Relaxed structures from a DFT study of butanal adsorbed on bare α-MoO3(010)

They can include metastable forms and reference structures, such as a clean host or a free molecule. Learned potentials proposed many of the starting structures, and made any amorphous part.

A slab (C4H8Mo18O55), relaxed in r2SCAN+rVV10 with the first 27 atoms held:
85
Lattice="11.0355 0 0 0 11.7096 0 0 0 27" pbc="T T F"
O 2.753 3.767 5
O 6.432 3.767 5
O 10.111 3.767 5
O 2.753 7.671 5
O 6.432 7.671 5
O 10.111 7.671 5
O 2.753 11.574 5
O 6.432 11.574 5
O 10.111 11.574 5
Mo 2.754 3.602 6.657
Mo 6.432 3.602 6.657
Mo 10.111 3.602 6.657
Mo 2.754 7.505 6.657
Mo 6.432 7.505 6.657
Mo 10.111 7.505 6.657
Mo 2.754 11.409 6.657
Mo 6.432 11.409 6.657
Mo 10.111 11.409 6.657
O 2.754 1.868 6.876
O 6.432 1.868 6.876
O 10.111 1.868 6.876
O 2.754 5.771 6.876
O 6.432 5.771 6.876
O 10.111 5.771 6.876
O 2.754 9.674 6.876
O 6.432 9.674 6.876
O 10.111 9.674 6.876
O 0.91 0 7.203
O 8.275 0 7.205
O 0.912 3.895 7.197
O 4.593 3.902 7.189
O 8.275 3.894 7.198
O 0.915 7.804 7.192
O 4.593 7.803 7.194
O 8.271 7.805 7.19
O 4.593 11.707 7.183
O 2.761 3.909 9.02
O 6.428 3.904 9.007
O 2.755 7.798 9.029
O 6.431 7.798 9.026
O 10.111 7.798 9.019
O 2.757 11.7 8.999
O 6.425 11.7 8.997
O 10.11 3.888 9.079
O 10.11 11.708 9.066
O 4.593 2.028 9.329
O 0.907 5.927 9.313
O 4.596 5.934 9.349
O 8.28 5.929 9.298
O 0.912 9.827 9.329
O 4.593 9.831 9.333
O 8.272 9.824 9.324
O 0.961 2.032 9.373
O 8.234 2.027 9.388
Mo 4.589 0.293 9.545
Mo 0.921 0.299 9.581
Mo 8.258 0.29 9.569
Mo 0.921 4.198 9.584
Mo 4.595 4.198 9.557
Mo 8.263 4.203 9.573
Mo 0.914 8.096 9.555
Mo 4.593 8.098 9.564
Mo 8.273 8.093 9.551
O 8.138 0.048 11.217
O 1.067 0.055 11.224
O 4.594 0.127 11.205
O 4.607 4.019 11.216
O 1.009 4.104 11.244
O 8.15 4.121 11.234
O 0.906 7.929 11.215
O 4.595 7.943 11.224
O 8.279 7.923 11.211
O 10.143 2.045 11.502
C 10.004 1.741 12.666
H 10.244 0.708 12.994
H 7.429 2.312 13.016
H 9.506 3.679 13.365
C 9.444 2.646 13.706
C 7.975 2.251 13.96
H 7.927 1.207 14.284
H 10.01 2.529 14.636
H 7.336 4.197 14.657
C 7.327 3.159 14.995
H 6.29 2.872 15.167
H 7.855 3.11 15.949

A slab (C4H8Mo18O55), relaxed in r2SCAN+rVV10 with the first 27 atoms held:
85
Lattice="11.0355 0 0 0 11.7096 0 0 0 27" pbc="T T F"
O 2.753 3.767 5
O 6.432 3.767 5
O 10.111 3.767 5
O 2.753 7.671 5
O 6.432 7.671 5
O 10.111 7.671 5
O 2.753 11.574 5
O 6.432 11.574 5
O 10.111 11.574 5
Mo 2.754 3.602 6.657
Mo 6.432 3.602 6.657
Mo 10.111 3.602 6.657
Mo 2.754 7.505 6.657
Mo 6.432 7.505 6.657
Mo 10.111 7.505 6.657
Mo 2.754 11.409 6.657
Mo 6.432 11.409 6.657
Mo 10.111 11.409 6.657
O 2.754 1.868 6.876
O 6.432 1.868 6.876
O 10.111 1.868 6.876
O 2.754 5.771 6.876
O 6.432 5.771 6.876
O 10.111 5.771 6.876
O 2.754 9.674 6.876
O 6.432 9.674 6.876
O 10.111 9.674 6.876
O 4.591 0 7.166
O 8.274 0 7.166
O 0.915 3.896 7.206
O 4.593 3.902 7.195
O 8.272 3.901 7.194
O 0.915 7.803 7.202
O 4.592 7.798 7.197
O 8.273 7.798 7.197
O 0.915 11.708 7.26
O 2.778 0.009 8.948
O 10.088 0.012 8.946
O 2.75 3.888 9.029
O 6.433 3.908 9.041
O 10.116 3.885 9.026
O 2.747 7.798 9.034
O 6.433 7.785 9.036
O 10.117 7.796 9.033
O 6.433 11.706 8.956
O 4.599 2.039 9.336
O 8.265 2.038 9.335
O 0.914 5.919 9.342
O 4.581 5.922 9.348
O 8.285 5.92 9.35
O 4.597 9.822 9.324
O 8.269 9.822 9.324
O 0.921 1.977 9.353
O 0.911 9.83 9.389
Mo 4.597 0.297 9.532
Mo 8.269 0.296 9.531
Mo 0.914 4.185 9.549
Mo 0.916 0.255 9.598
Mo 4.592 4.185 9.572
Mo 8.274 4.184 9.571
Mo 0.914 8.087 9.571
Mo 4.594 8.094 9.564
Mo 8.271 8.094 9.563
O 1.977 0.08 11.201
O 4.707 0.11 11.183
O 8.16 0.11 11.183
O 10.884 0.121 11.2
O 0.908 4.01 11.211
O 4.582 4.027 11.232
O 8.288 4.022 11.231
O 0.913 7.897 11.23
O 4.588 7.943 11.225
O 8.277 7.943 11.224
C 0.912 0.014 12.117
H 1.023 2.079 12.578
H 0.887 10.736 12.6
C 0.931 1.136 13.123
H 9.832 1.197 13.352
H 1.833 1.016 13.732
C 10.715 1.141 13.995
H 10.764 3.261 14.435
H 10.643 0.196 14.542
C 10.721 2.311 14.97
H 0.549 2.264 15.637
H 9.821 2.314 15.586

A slab (C4H8Mo18O55), relaxed in r2SCAN+rVV10 with the first 27 atoms held:
85
Lattice="11.0355 0 0 0 11.7096 0 0 0 27" pbc="T T F"
O 2.753 3.767 5
O 6.432 3.767 5
O 10.111 3.767 5
O 2.753 7.671 5
O 6.432 7.671 5
O 10.111 7.671 5
O 2.753 11.574 5
O 6.432 11.574 5
O 10.111 11.574 5
Mo 2.754 3.602 6.657
Mo 6.432 3.602 6.657
Mo 10.111 3.602 6.657
Mo 2.754 7.505 6.657
Mo 6.432 7.505 6.657
Mo 10.111 7.505 6.657
Mo 2.754 11.409 6.657
Mo 6.432 11.409 6.657
Mo 10.111 11.409 6.657
O 2.754 1.868 6.876
O 6.432 1.868 6.876
O 10.111 1.868 6.876
O 2.754 5.771 6.876
O 6.432 5.771 6.876
O 10.111 5.771 6.876
O 2.754 9.674 6.876
O 6.432 9.674 6.876
O 10.111 9.674 6.876
O 0.914 3.902 7.19
O 4.594 3.901 7.191
O 8.271 3.9 7.193
O 0.918 7.806 7.206
O 4.588 7.806 7.203
O 8.271 7.803 7.182
O 0.918 11.701 7.198
O 4.59 11.702 7.197
O 8.271 11.708 7.189
O 6.439 0.006 9.019
O 10.107 0.001 9.007
O 2.754 3.894 9.019
O 6.434 3.894 9.029
O 10.11 3.894 9.026
O 6.436 7.797 8.999
O 10.104 7.797 8.997
O 2.753 7.805 9.066
O 2.753 11.694 9.08
O 0.923 2.026 9.299
O 4.586 2.024 9.313
O 8.274 2.031 9.348
O 0.915 5.921 9.324
O 4.59 5.923 9.329
O 8.272 5.927 9.332
O 8.271 9.835 9.328
O 0.878 9.833 9.388
O 4.639 9.838 9.374
Mo 8.267 8.1 9.545
Mo 0.906 0.299 9.574
Mo 4.6 0.295 9.584
Mo 8.273 0.294 9.557
Mo 0.916 4.19 9.552
Mo 4.593 4.192 9.555
Mo 8.272 4.195 9.563
Mo 0.901 8.096 9.569
Mo 4.6 8.105 9.581
O 8.285 0.116 11.216
O 0.793 0.216 11.235
O 4.689 0.201 11.245
O 0.921 4.021 11.212
O 4.585 4.026 11.215
O 8.274 4.04 11.224
O 0.782 7.854 11.217
O 4.744 7.862 11.224
O 8.272 7.933 11.205
O 2.786 9.855 11.513
C 2.645 9.544 12.675
H 2.89 8.509 12.997
H 0.063 10.104 13.028
H 2.132 11.474 13.386
C 2.077 10.437 13.72
C 0.611 10.03 13.97
H 0.57 8.981 14.276
H 2.644 10.319 14.65
H 11 0.25 14.707
C 10.994 10.915 15.022
H 9.957 10.621 15.186
H 0.484 10.848 15.976

A slab (C4H8Mo18O55), relaxed in r2SCAN+rVV10 with the first 27 atoms held:
85
Lattice="11.0355 0 0 0 11.7096 0 0 0 27" pbc="T T F"
O 2.753 3.767 5
O 6.432 3.767 5
O 10.111 3.767 5
O 2.753 7.671 5
O 6.432 7.671 5
O 10.111 7.671 5
O 2.753 11.574 5
O 6.432 11.574 5
O 10.111 11.574 5
Mo 2.754 3.602 6.657
Mo 6.432 3.602 6.657
Mo 10.111 3.602 6.657
Mo 2.754 7.505 6.657
Mo 6.432 7.505 6.657
Mo 10.111 7.505 6.657
Mo 2.754 11.409 6.657
Mo 6.432 11.409 6.657
Mo 10.111 11.409 6.657
O 2.754 1.868 6.876
O 6.432 1.868 6.876
O 10.111 1.868 6.876
O 2.754 5.771 6.876
O 6.432 5.771 6.876
O 10.111 5.771 6.876
O 2.754 9.674 6.876
O 6.432 9.674 6.876
O 10.111 9.674 6.876
O 0.914 3.901 7.191
O 4.594 3.901 7.191
O 8.271 3.9 7.193
O 0.919 7.805 7.204
O 4.589 7.806 7.204
O 8.272 7.802 7.184
O 0.919 11.701 7.199
O 4.588 11.702 7.201
O 8.271 11.708 7.185
O 6.439 -0.001 9.005
O 10.103 0 9.005
O 2.754 3.894 9.021
O 6.433 3.895 9.029
O 10.11 3.895 9.028
O 6.437 7.798 9.002
O 10.107 7.798 9.005
O 2.754 7.805 9.062
O 2.754 11.696 9.096
O 0.921 2.026 9.308
O 4.588 2.025 9.317
O 8.271 2.031 9.344
O 0.917 5.921 9.329
O 4.591 5.922 9.326
O 8.271 5.927 9.334
O 8.272 9.833 9.329
O 0.882 9.836 9.384
O 4.622 9.834 9.382
Mo 8.272 8.099 9.548
Mo 0.903 0.297 9.58
Mo 4.604 0.295 9.579
Mo 8.271 0.294 9.553
Mo 0.915 4.189 9.556
Mo 4.592 4.191 9.556
Mo 8.271 4.194 9.564
Mo 0.907 8.1 9.575
Mo 4.602 8.099 9.571
O 8.271 0.118 11.211
O 0.772 0.204 11.237
O 4.732 0.191 11.237
O 0.922 4.023 11.216
O 4.584 4.027 11.217
O 8.272 4.037 11.224
O 0.8 7.864 11.222
O 4.712 7.865 11.219
O 8.27 7.933 11.208
O 2.731 9.931 11.702
C 2.798 9.44 12.807
H 2.825 8.336 12.916
H 3.4 0.393 13.27
H 1.695 0.206 13.596
C 2.689 11.703 13.994
C 2.871 10.199 14.089
H 3.848 9.941 14.526
H 2.147 9.741 14.776
C 2.875 0.673 15.344
H 2.733 1.752 15.262
H 3.879 0.498 15.737
H 2.16 0.298 16.08
